Relaxed structures from a DFT study of a Ti vacancy in a stack of monoclinic ZrO2(010) between TiN(001) electrodes with 5.5 more O per nm²

They can include metastable forms and reference structures, such as a clean host or a free molecule. Learned potentials proposed many of the starting structures, and made any amorphous part.

A periodic cell (N60O124Ti59Zr56), relaxed in r2SCAN:
299
Lattice="10.6607 0 0 3.6445 10.1684 0 0.5174 -0.2549 30.6042" pbc="T T T"
Ti 5.832 7.737 -0.001
N 4.84 1.336 0.138
N 11.243 2.284 0.115
N 7.218 3.058 0.142
N 11.957 6.424 0.137
Ti 9.876 6.678 0.054
N 6.124 9.874 0.105
N 8.938 0.441 0.195
N 3.049 3.929 0.182
N 9.569 4.718 0.241
N 5.409 5.657 0.17
N 7.843 7.268 0.219
N 3.682 8.165 0.19
N 10.229 8.974 0.222
Ti 11.328 2.179 2.131
N 5.12 3.493 2.147
N 0.365 0.114 2.224
Ti 8.978 0.525 2.201
N 6.884 0.95 2.195
Ti 4.801 1.382 2.171
N 2.732 1.798 2.196
N 9.259 2.616 2.202
Ti 7.209 3.036 2.184
Ti 3.034 3.857 2.198
N 11.655 4.318 2.171
Ti 9.581 4.698 2.242
N 7.501 5.172 2.203
Ti 5.421 5.612 2.237
N 3.369 6.049 2.185
Ti 11.975 6.443 2.24
N 9.902 6.848 2.207
Ti 7.837 7.285 2.243
N 5.763 7.75 2.191
Ti 3.684 8.225 2.21
N 12.281 8.564 2.196
N 8.15 9.412 2.164
Ti 6.054 9.917 2.174
Ti 10.232 9.002 2.261
Ti 6.885 0.969 4.338
N 4.814 1.373 4.319
Ti 2.751 1.794 4.327
N 11.339 2.218 4.325
Ti 9.266 2.639 4.345
N 7.2 3.061 4.338
Ti 5.123 3.484 4.273
N 3.064 3.916 4.325
Ti 11.679 4.3 4.308
N 9.585 4.734 4.344
Ti 7.495 5.149 4.301
N 5.436 5.626 4.328
Ti 3.374 6.029 4.304
N 11.963 6.439 4.331
Ti 9.877 6.851 4.333
N 7.819 7.301 4.342
Ti 5.76 7.759 4.315
N 3.688 8.162 4.347
N 10.209 8.995 4.343
Ti 8.148 9.447 4.296
N 6.072 9.863 4.317
Ti 0.352 0.132 4.375
N 8.948 0.53 4.354
Ti 12.28 8.573 4.357
N 5.142 3.5 6.397
N 11.665 4.327 6.42
N 7.507 5.176 6.385
N 3.359 6.053 6.45
Ti 11.971 6.401 6.43
N 5.746 7.779 6.446
Ti 10.173 8.98 6.432
N 8.134 9.422 6.362
N 0.339 0.118 6.503
Ti 8.942 0.569 6.47
N 6.888 0.952 6.479
Ti 4.832 1.41 6.493
N 2.767 1.821 6.481
Ti 11.356 2.252 6.521
N 9.269 2.628 6.467
Ti 9.538 4.716 6.463
Ti 5.465 5.575 6.455
N 9.872 6.841 6.485
Ti 7.795 7.295 6.524
Ti 3.684 8.152 6.457
N 12.269 8.571 6.489
Ti 6.093 9.882 6.47
Ti 7.172 3.124 6.573
Ti 3.102 3.904 6.569
N 4.876 1.153 8.408
N 3.01 4.037 8.44
N 9.717 4.652 8.45
N 5.404 5.84 8.361
N 11.915 6.478 8.427
N 5.977 9.916 8.436
N 11.32 2.199 8.475
N 7.267 2.972 8.544
N 7.866 7.484 8.453
N 10.209 8.963 8.466
N 8.925 0.538 8.594
N 3.665 8.15 8.59
Ti 6.892 0.975 8.719
Ti 9.834 6.672 8.662
Ti 12.212 8.499 8.692
Ti 0.298 0.183 8.752
Ti 5.742 7.833 8.755
Ti 3.359 6 8.922
Ti 3.04 1.608 9.023
Ti 9.383 2.785 9.05
Ti 11.776 4.361 9.06
Ti 8.326 9.288 9.083
Ti 6.126 4.412 9.45
O 3.653 0.423 10.369
O 2.129 5.337 10.417
O 5.12 3.222 10.517
O 10.668 3.597 10.526
O 10.037 6.232 10.514
O 6.018 8.084 10.522
O 10.745 0.539 10.641
O 6.817 0.809 10.621
O 2.447 2.586 10.643
O 4.599 5.753 10.573
O 11.991 8.574 10.575
O 7.303 4.888 10.698
O 8.938 8.653 10.796
O 8.594 2.492 10.988
Zr 8.791 0.267 11.505
Zr 3.5 4.285 11.524
Zr 9.102 4.608 11.608
Zr 11.528 2.137 11.968
Zr 6.427 2.45 11.951
Zr 10.555 7.591 11.977
Zr 7.824 9.781 12.049
Zr 5.228 7.12 12.12
O 3.568 6.071 12.811
O 9.047 6.257 12.841
O 4.913 1.266 12.893
O 10.072 1.061 13.02
O 12.036 8.851 13.045
O 2.186 0.913 13.084
O 2.238 3.525 13.085
O 10.32 3.614 13.114
O 4.966 3.688 13.124
O 4.157 8.535 13.132
O 7.491 1.073 13.173
O 7.67 3.664 13.169
O 6.723 8.536 13.172
O 11.583 6.314 13.324
O 9.383 8.784 13.279
O 6.354 6.127 13.437
Zr 13.291 7.377 14.054
Zr 3.568 2.27 14.181
Zr 8.937 2.298 14.222
Zr 8.017 7.272 14.261
Zr 11.565 4.623 14.584
Zr 5.325 9.582 14.562
Zr 6.219 4.502 14.658
Zr 10.735 9.666 14.659
O 3.424 0.536 15.283
O 2.556 5.677 15.32
O 8.714 0.619 15.426
O 7.891 5.622 15.429
O 2.138 3.172 15.693
O 4.783 3.163 15.677
O 10.152 3.218 15.68
O 3.892 8.27 15.662
O 6.554 8.259 15.742
O 9.242 8.251 15.743
O 11.902 8.281 15.704
O 7.469 3.134 15.762
O 0.768 0.602 15.967
O 6.062 0.608 16.008
O 10.582 5.681 16.039
O 5.246 5.645 16.067
Zr 3.535 4.588 16.759
Zr 8.906 4.556 16.829
Zr 13.374 9.647 16.772
Zr 8.01 9.654 16.778
Zr 6.178 2.278 17.244
Zr 11.529 2.282 17.205
Zr 5.311 7.366 17.224
Zr 10.653 7.38 17.23
O 4.452 1.204 17.924
O 9.82 1.207 17.934
O 3.583 6.298 17.916
O 8.953 6.284 17.956
O 2.288 3.677 18.256
O 4.955 3.678 18.333
O 7.626 3.673 18.301
O 10.301 3.673 18.334
O 4.103 8.769 18.331
O 6.765 8.758 18.272
O 9.429 8.773 18.349
O 12.099 8.761 18.257
O 1.806 1.199 18.652
O 7.129 1.198 18.674
O 6.261 6.293 18.687
O 11.597 6.296 18.692
Zr 3.515 2.295 19.383
Zr 8.862 2.277 19.391
Zr 7.993 7.375 19.396
Zr 13.326 7.379 19.391
Zr 6.23 4.572 19.835
Zr 11.559 4.577 19.829
Zr 5.376 9.658 19.831
Zr 10.701 9.652 19.835
O 3.459 0.569 20.528
O 8.787 0.566 20.535
O 2.635 5.647 20.522
O 7.956 5.648 20.535
O 2.128 3.185 20.935
O 4.792 3.18 20.874
O 10.115 3.186 20.87
O 3.941 8.266 20.875
O 6.6 8.266 20.94
O 9.268 8.261 20.884
O 11.935 8.262 20.932
O 7.461 3.186 20.97
O 0.775 0.583 21.263
O 6.13 0.565 21.289
O 5.301 5.645 21.306
O 10.622 5.647 21.299
Zr 3.572 4.571 21.999
Zr 8.898 4.57 22.013
Zr 8.037 9.656 21.997
Zr 13.381 9.663 21.993
Zr 6.186 2.304 22.437
Zr 11.508 2.317 22.427
Zr 5.339 7.37 22.448
Zr 10.66 7.378 22.428
O 4.484 1.198 23.143
O 3.612 6.29 23.147
O 8.933 6.302 23.145
O 9.801 1.207 23.183
O 2.302 3.704 23.488
O 7.651 3.694 23.545
O 10.308 3.702 23.532
O 4.088 8.757 23.523
O 6.759 8.753 23.478
O 9.426 8.763 23.534
O 12.089 8.777 23.464
O 4.977 3.682 23.551
O 1.824 1.213 23.8
O 7.156 1.247 23.876
O 6.262 6.281 23.925
O 11.627 6.296 23.876
Zr 3.519 2.291 24.58
Zr 8.889 2.317 24.64
Zr 7.968 7.354 24.603
Zr 13.304 7.359 24.587
Zr 5.308 9.714 25.012
Zr 10.673 9.702 24.972
Zr 6.271 4.55 25.101
Zr 11.602 4.61 25.076
O 3.333 0.599 25.734
O 7.918 5.707 25.824
O 8.637 0.689 25.875
O 2.618 5.675 25.872
O 3.842 8.294 26.048
O 4.829 3.122 26.076
O 2.191 3.161 26.133
O 10.213 3.271 26.05
O 9.196 8.273 26.089
O 11.889 8.374 26.083
O 6.49 8.326 26.171
O 5.877 0.528 26.337
O 11.243 0.669 26.301
O 7.522 3.229 26.307
O 10.569 5.832 26.401
O 5.2 5.599 26.467
Zr 7.892 9.634 27.204
Zr 13.313 9.673 27.235
Zr 3.617 4.412 27.282
Zr 9.074 4.672 27.265
Zr 5.121 7.337 27.518
Zr 6.205 2.113 27.557
Zr 11.554 2.259 27.623
Zr 10.59 7.641 27.586
O 4.424 1.125 28.368
O 4.207 8.935 28.458
O 10.026 3.322 28.575
O 2.05 3.801 28.621
O 12.26 8.391 28.637
O 2.075 0.828 28.662
O 7.44 0.963 28.682
O 10.204 0.987 28.686
O 5.266 3.514 28.691
O 3.892 6.004 28.66
O 9.158 8.796 28.664
O 7.766 4.859 28.755
O 10.144 6.169 28.814
O 6.582 7.654 28.78
Ti 0.756 -0.095 29.949
Ti 3.362 1.251 30.031
Ti 9.796 2.415 30.246
Ti 7.394 0.773 30.476
Ti 12.295 4.034 30.511
Ti 7.957 4.915 30.516
Ti 12.679 8.327 30.543
Ti 5.525 3.354 30.59
Ti 3.89 5.917 30.562
Ti 8.814 9.05 30.572

A periodic cell (N60O124Ti59Zr56), relaxed in r2SCAN:
299
Lattice="10.6607 0 0 3.6445 10.1684 0 0.5174 -0.2549 30.6042" pbc="T T T"
Ti 5.821 7.783 0.001
N 4.817 1.386 0.143
N 11.214 2.329 0.114
N 7.196 3.103 0.149
N 11.937 6.464 0.126
Ti 9.848 6.73 0.064
N 6.107 9.914 0.104
N 8.913 0.498 0.194
N 3.028 3.985 0.184
N 9.54 4.762 0.24
N 5.39 5.701 0.165
N 7.824 7.315 0.209
N 3.655 8.216 0.179
N 10.206 9.022 0.223
Ti 11.306 2.23 2.113
N 0.34 0.163 2.219
Ti 8.956 0.574 2.205
N 6.855 1 2.199
Ti 4.77 1.431 2.179
N 2.707 1.849 2.201
N 9.239 2.668 2.209
Ti 7.172 3.103 2.193
N 5.095 3.55 2.157
Ti 3.015 3.91 2.211
N 11.627 4.366 2.169
Ti 9.564 4.731 2.22
N 7.474 5.22 2.198
Ti 5.393 5.662 2.225
N 3.344 6.099 2.179
Ti 11.949 6.493 2.227
N 9.879 6.897 2.189
N 5.737 7.801 2.182
Ti 3.665 8.272 2.198
N 12.255 8.614 2.182
N 8.126 9.468 2.171
Ti 6.03 9.966 2.186
Ti 7.807 7.34 2.251
Ti 10.196 9.069 2.251
N 8.92 0.586 4.348
Ti 6.868 1.023 4.338
N 4.781 1.437 4.31
Ti 2.703 1.86 4.336
N 11.309 2.273 4.326
Ti 9.248 2.693 4.343
N 7.183 3.119 4.33
Ti 5.094 3.56 4.305
N 3.028 3.972 4.336
Ti 11.637 4.374 4.3
N 9.56 4.796 4.347
Ti 7.489 5.231 4.291
N 5.411 5.682 4.322
Ti 3.341 6.081 4.301
N 11.938 6.49 4.329
Ti 9.861 6.899 4.282
N 7.79 7.365 4.343
Ti 5.715 7.794 4.302
N 3.655 8.211 4.339
Ti 12.244 8.622 4.34
N 10.178 9.053 4.338
Ti 8.115 9.499 4.308
N 6.04 9.913 4.317
Ti 0.319 0.183 4.366
Ti 8.915 0.602 6.449
N 6.863 1.024 6.428
Ti 4.801 1.494 6.437
N 2.723 1.87 6.437
N 7.497 5.253 6.377
N 3.333 6.088 6.42
N 9.854 6.92 6.386
Ti 7.806 7.294 6.44
N 5.692 7.81 6.443
Ti 10.176 8.993 6.442
N 0.295 0.164 6.487
N 9.263 2.693 6.477
Ti 7.235 3.186 6.493
N 5.139 3.59 6.453
Ti 3.035 3.984 6.53
N 11.628 4.384 6.467
Ti 5.432 5.701 6.502
Ti 11.906 6.465 6.466
Ti 3.64 8.165 6.465
N 12.235 8.613 6.496
N 8.098 9.516 6.468
Ti 5.987 9.932 6.455
Ti 11.304 2.325 6.552
Ti 9.54 4.862 6.559
N 4.847 1.589 8.371
N 5.296 5.705 8.402
N 12.029 6.496 8.446
N 7.66 7.57 8.406
N 10.14 9.194 8.389
N 5.905 9.932 8.426
N 11.349 2.196 8.476
N 7.207 2.983 8.463
N 3.14 3.936 8.473
N 9.574 4.714 8.502
N 8.883 0.627 8.611
Ti 5.292 3.656 8.64
N 3.617 8.185 8.556
Ti 12.157 8.464 8.65
Ti 8.18 9.457 8.554
Ti 0.279 0.231 8.746
Ti 6.889 0.996 8.718
Ti 5.665 7.831 8.857
Ti 2.886 1.76 9.022
Ti 9.233 2.753 9.04
Ti 3.349 6.026 8.974
Ti 11.526 4.611 9.134
Ti 8.781 6.392 9.52
O 3.928 0.282 10.114
O 10.591 3.429 10.522
O 2.134 5.16 10.46
O 11.988 8.527 10.546
O 10.706 0.492 10.635
O 6.734 0.693 10.648
O 5.205 3.521 10.575
O 7.736 5.462 10.557
O 10.36 5.892 10.607
O 4.32 6.248 10.633
O 6.157 8.216 10.591
O 2.535 2.378 10.71
O 9.036 8.049 10.704
O 8.382 2.547 10.902
Zr 8.742 0.212 11.489
Zr 3.595 4.456 11.636
Zr 9.131 4.454 11.724
Zr 8.01 9.474 11.732
Zr 6.33 2.351 11.921
Zr 11.557 2.077 11.974
Zr 10.731 7.426 11.975
Zr 5.318 7.221 12.167
O 4.769 1.103 12.706
O 9.974 1.065 12.931
O 9.218 6.138 12.946
O 3.81 5.986 13.037
O 12.126 8.786 13.038
O 2.321 3.537 13.061
O 7.664 3.606 13.123
O 7.436 1.024 13.187
O 5.016 3.542 13.159
O 10.392 3.521 13.165
O 4.212 8.539 13.196
O 6.84 8.589 13.152
O 9.508 8.702 13.166
O 2.022 0.972 13.275
O 11.776 6.221 13.318
O 6.475 6.102 13.373
Zr 3.606 2.171 14.117
Zr 13.373 7.341 14.136
Zr 8.929 2.243 14.241
Zr 8.104 7.232 14.224
Zr 6.238 4.491 14.645
Zr 11.627 4.557 14.613
Zr 5.405 9.565 14.626
Zr 10.765 9.605 14.627
O 3.477 0.506 15.32
O 8.755 0.564 15.405
O 7.908 5.599 15.429
O 2.563 5.66 15.411
O 2.158 3.133 15.692
O 4.8 3.128 15.674
O 7.478 3.113 15.737
O 10.158 3.167 15.699
O 3.95 8.233 15.711
O 6.627 8.206 15.749
O 9.309 8.227 15.694
O 11.959 8.235 15.699
O 0.803 0.557 16.013
O 6.113 0.566 15.994
O 5.27 5.623 16.046
O 10.597 5.646 16.018
Zr 3.576 4.534 16.767
Zr 8.927 4.531 16.817
Zr 8.068 9.607 16.78
Zr 13.409 9.618 16.792
Zr 6.198 2.244 17.226
Zr 11.555 2.256 17.213
Zr 5.354 7.33 17.233
Zr 10.701 7.334 17.222
O 4.489 1.162 17.928
O 9.841 1.178 17.94
O 3.652 6.248 17.952
O 8.996 6.257 17.951
O 2.316 3.642 18.26
O 4.986 3.638 18.335
O 7.649 3.641 18.287
O 10.326 3.647 18.339
O 4.139 8.735 18.344
O 6.802 8.729 18.278
O 9.473 8.733 18.331
O 12.135 8.726 18.258
O 1.832 1.171 18.662
O 7.157 1.169 18.665
O 6.315 6.252 18.678
O 11.644 6.256 18.674
Zr 3.545 2.261 19.383
Zr 8.882 2.257 19.388
Zr 8.028 7.345 19.392
Zr 13.365 7.343 19.39
Zr 6.254 4.543 19.834
Zr 11.584 4.548 19.832
Zr 5.403 9.631 19.836
Zr 10.73 9.63 19.831
O 3.483 0.544 20.533
O 8.807 0.546 20.533
O 2.65 5.624 20.535
O 7.981 5.621 20.533
O 2.152 3.158 20.936
O 4.813 3.157 20.876
O 10.136 3.164 20.873
O 3.965 8.243 20.881
O 6.628 8.237 20.939
O 9.293 8.244 20.876
O 11.96 8.24 20.93
O 7.482 3.162 20.966
O 6.153 0.544 21.286
O 0.796 0.561 21.265
O 5.321 5.625 21.298
O 10.641 5.629 21.291
Zr 3.593 4.55 22
Zr 8.919 4.55 22.013
Zr 8.061 9.635 21.996
Zr 13.401 9.645 21.991
Zr 6.203 2.284 22.435
Zr 11.525 2.299 22.425
Zr 5.358 7.351 22.444
Zr 10.681 7.361 22.421
O 4.504 1.179 23.146
O 3.634 6.27 23.148
O 8.953 6.286 23.141
O 9.818 1.191 23.186
O 2.317 3.689 23.488
O 7.666 3.68 23.543
O 10.326 3.687 23.532
O 4.105 8.74 23.521
O 6.776 8.74 23.474
O 9.445 8.745 23.532
O 12.105 8.765 23.461
O 4.995 3.663 23.551
O 1.845 1.197 23.795
O 7.174 1.231 23.873
O 6.281 6.265 23.92
O 11.647 6.282 23.869
Zr 3.532 2.278 24.578
Zr 8.901 2.306 24.639
Zr 7.984 7.343 24.595
Zr 13.322 7.349 24.58
Zr 5.32 9.706 25.008
Zr 10.685 9.692 24.971
Zr 6.28 4.541 25.102
Zr 11.609 4.602 25.073
O 3.34 0.59 25.738
O 7.931 5.699 25.818
O 8.639 0.685 25.879
O 2.63 5.67 25.867
O 3.857 8.287 26.045
O 4.826 3.123 26.075
O 2.193 3.157 26.131
O 10.209 3.275 26.051
O 9.207 8.264 26.09
O 11.906 8.364 26.076
O 6.503 8.314 26.158
O 5.885 0.52 26.336
O 11.25 0.672 26.288
O 7.518 3.224 26.308
O 10.586 5.829 26.402
O 5.217 5.595 26.474
Zr 7.896 9.618 27.2
Zr 13.326 9.668 27.225
Zr 3.614 4.422 27.276
Zr 9.078 4.688 27.268
Zr 6.193 2.113 27.55
Zr 5.134 7.342 27.518
Zr 11.544 2.268 27.615
Zr 10.604 7.645 27.587
O 4.414 1.116 28.364
O 4.222 8.954 28.445
O 10.018 3.337 28.578
O 2.036 3.826 28.612
O 12.256 8.423 28.64
O 2.056 0.865 28.667
O 7.425 1.004 28.699
O 10.191 0.995 28.671
O 5.247 3.521 28.694
O 7.75 4.889 28.747
O 3.887 6.025 28.651
O 9.171 8.812 28.664
O 10.129 6.186 28.807
O 6.59 7.711 28.773
Ti 0.738 -0.07 29.939
Ti 3.355 1.275 30.025
Ti 9.774 2.436 30.24
Ti 7.37 0.824 30.493
Ti 12.279 4.081 30.493
Ti 7.939 4.955 30.506
Ti 5.499 3.399 30.578
Ti 3.866 5.961 30.554
Ti 12.66 8.375 30.556
Ti 8.796 9.082 30.553
